Relaxed point defects in Ba3SrO4 (Pm-3m)

Each is one defect in a periodic cell, named by the atoms that it adds and removes. Nearby atoms may have rearranged, and its site needn't be the most stable one. Unless it was free, the lattice is the bulk crystal's, which may come from another functional.

One O vacancy (Ba18O23Sr6), loosely relaxed in r2SCAN:
47
Lattice="-5.4619 -5.4619 5.4619 -5.4619 5.4619 5.4619 -5.4619 0 -10.9238" pbc="T T T"
O -5.515 0.01 -8.378
Ba -8.205 -0.015 -8.162
O -8.155 2.716 -8.137
O -8.254 0.002 -5.468
O -2.992 -0.029 -5.472
Ba -8.178 -2.686 -5.398
Sr -10.856 -0.039 -5.431
Sr -5.473 0.034 -5.371
Ba -8.205 2.68 -5.406
O -10.938 0.025 -3.015
O -5.5 0.005 -2.855
Ba -2.711 -0.019 -2.76
Ba -10.899 -2.714 -2.661
O -8.155 -2.742 -2.669
Ba -8.202 -0.01 -2.686
O -13.613 2.727 -2.68
O -8.154 2.722 -2.673
Ba -10.899 2.713 -2.642
O -10.917 -2.807 0.014
O -5.448 -2.593 -0.006
O -8.335 -0.025 -0.01
Sr -5.372 -0.036 0.032
O -2.824 0.003 -0.035
O -10.924 2.643 0.027
O -5.451 2.804 -0.017
Ba -8.138 -2.754 0.057
Sr -0.162 -0.091 0.123
Ba -8.142 2.73 0.054
Sr -10.801 0.03 0.168
O -5.456 0.022 2.526
O -10.94 0.007 2.65
Ba -8.115 -0.025 2.724
O -8.155 -2.752 2.79
Ba -5.401 -2.786 2.773
Ba -10.892 -2.742 2.754
Ba -13.669 -0.003 2.818
Ba -10.881 2.738 2.769
O -8.153 2.709 2.792
Ba -5.411 2.767 2.753
O -5.484 -2.531 5.446
Sr -10.831 -0.062 5.424
O -8.348 0.003 5.386
Ba -8.148 -2.743 5.495
Ba -8.167 2.695 5.501
O -5.478 2.861 5.452
O -10.97 0.007 7.87
Ba -8.158 -0.021 8.106

One O vacancy (Ba18O23Sr6, charge +2), relaxed in HSE06:
47
Lattice="-5.4619 -5.4619 5.4619 -5.4619 5.4619 5.4619 -5.4619 0 -10.9238" pbc="T T T"
O -5.408 0.031 -8.237
O -8.179 -2.728 -8.108
Ba -8.184 -2.73 -5.596
Sr -5.464 0.005 -5.457
O -10.916 2.721 -5.46
Ba -8.204 2.731 -5.503
Sr -10.89 -5.437 -5.435
O -10.887 -2.742 -5.437
Sr -10.9 -0.014 -5.443
O -8.181 -0.032 -5.418
O -10.871 -0.035 -2.757
O -13.584 -2.728 -2.741
Ba -11.071 -2.731 -2.734
O -5.518 -0.035 -2.74
Ba -2.694 -0.002 -2.708
Ba -8.194 0.185 -2.737
Ba -10.953 2.731 -2.732
O -8.19 2.734 -2.735
O -8.199 -5.432 -0.061
O -8.205 -0.032 -0.063
O -5.497 -2.75 -0.04
O -10.897 -2.744 -0.038
O -13.657 0.029 0.044
Sr -10.922 0.005 -0.003
Sr -5.475 -0.009 -0.037
O -2.761 -0.002 -0.009
O -10.948 2.718 0.026
Ba -8.177 2.733 0.033
O -5.466 2.7 -0.016
Ba -8.198 -2.729 0.126
O -8.199 -2.729 2.638
Ba -10.888 -2.727 2.726
Ba -5.457 -2.73 2.723
Ba -13.654 -0.178 2.727
O -10.979 0.033 2.729
O -5.462 -0.002 2.742
Ba -2.762 0.008 2.695
Ba -10.77 2.732 2.726
O -8.255 2.733 2.733
Ba -5.457 2.732 2.723
Ba -8.158 0.007 2.752
Ba -8.202 -2.731 5.435
Sr -10.941 0.031 5.429
O -8.206 -0.001 5.453
Ba -8.17 2.733 5.478
O -10.924 -0.002 8.179
Ba -8.223 -0.002 8.156

One O vacancy (Ba18O23Sr6, charge +1, atomic moments summing to 0.2 μB), relaxed in HSE06:
47
Lattice="-5.4619 -5.4619 5.4619 -5.4619 5.4619 5.4619 -5.4619 0 -10.9238" pbc="T T T"
O -5.465 0.006 -8.398
O -8.15 -2.719 -8.122
O -10.912 -2.817 -5.47
Ba -8.144 -2.716 -5.518
O -8.313 -0.014 -5.475
O -2.894 0.007 -5.502
Ba -8.157 2.748 -5.451
Sr -10.828 -5.403 -5.406
Sr -10.822 0.029 -5.406
Sr -5.415 0.041 -5.38
O -10.925 -0.018 -2.931
O -5.509 -0.018 -2.879
O -13.585 -2.719 -2.703
Ba -10.982 -2.718 -2.695
Ba -2.69 0.011 -2.702
Ba -8.184 0.128 -2.707
Ba -10.907 2.743 -2.7
O -8.164 2.746 -2.7
O -10.917 -2.827 -0.018
O -5.483 -2.815 -0.024
O -13.783 0.01 -0.017
O -8.364 -0.019 -0.04
Sr -5.403 0.028 0.044
O -2.905 -0.008 -0.031
O -10.934 2.637 0.004
O -5.468 2.623 -0.013
Ba -8.164 -2.716 0.129
Sr -10.877 0.045 0.082
Ba -8.148 2.744 0.06
O -10.972 0.011 2.586
O -5.477 -0.008 2.563
O -8.165 -2.719 2.732
Ba -2.723 0.017 2.713
Ba -10.868 -2.716 2.778
Ba -5.419 -2.717 2.755
Ba -13.649 -0.099 2.753
Ba -8.151 0.017 2.76
Ba -10.784 2.745 2.774
O -8.179 2.743 2.769
Ba -5.416 2.742 2.754
O -8.382 -0.002 5.43
O -5.455 2.622 5.444
Ba -8.156 -2.716 5.475
Sr -10.872 0.058 5.503
Ba -8.128 2.743 5.503
O -10.941 -0.003 8.023
Ba -8.187 0.01 8.173

One O vacancy (Ba18O23Sr6), relaxed in HSE06:
47
Lattice="-5.4619 -5.4619 5.4619 -5.4619 5.4619 5.4619 -5.4619 0 -10.9238" pbc="T T T"
O -5.468 -0.007 -8.196
Ba -8.193 -2.766 -5.531
O -8.186 0.008 -5.468
Sr -5.468 -0.001 -5.462
O -10.918 2.714 -5.459
Ba -8.207 2.728 -5.467
Sr -10.882 -0.011 -5.394
O -10.935 0.006 -2.762
Ba -11.001 -2.759 -2.714
O -5.454 0.004 -2.733
Ba -2.718 -0.002 -2.727
Ba -8.167 0.06 -2.7
Ba -10.934 2.726 -2.732
O -8.195 2.73 -2.731
O -10.934 -2.725 0.013
O -5.456 -2.721 -0.002
O -13.616 -0.006 -0.007
Sr -10.929 -0.001 -0.001
O -8.199 0.002 0.01
Sr -5.445 -0.022 0.011
O -2.724 -0.002 0.001
O -10.915 2.731 -0.011
Ba -8.185 2.73 0.005
O -5.468 2.755 -0.002
O -8.172 5.45 0.008
Ba -8.2 -2.701 0.062
O -8.198 -2.774 2.746
Ba -10.919 -2.73 2.733
Ba -5.463 -2.733 2.732
O -2.729 -2.689 2.711
Ba -13.683 -0.062 2.703
Ba -8.17 0.004 2.75
O -5.455 -0.003 2.656
Ba -2.746 0 2.728
O -8.174 2.693 2.724
Ba -5.464 2.73 2.73
Ba -10.85 2.756 2.717
O -10.908 -0.009 2.76
Sr -5.487 -5.444 5.449
Sr -10.975 0.006 5.387
Ba -8.21 -2.718 5.459
O -5.468 -2.738 5.467
O -8.177 -0.002 5.464
Ba -8.18 2.714 5.462
O -8.216 -2.695 8.198
Ba -8.216 -0.004 8.177
O -10.928 0.001 8.274
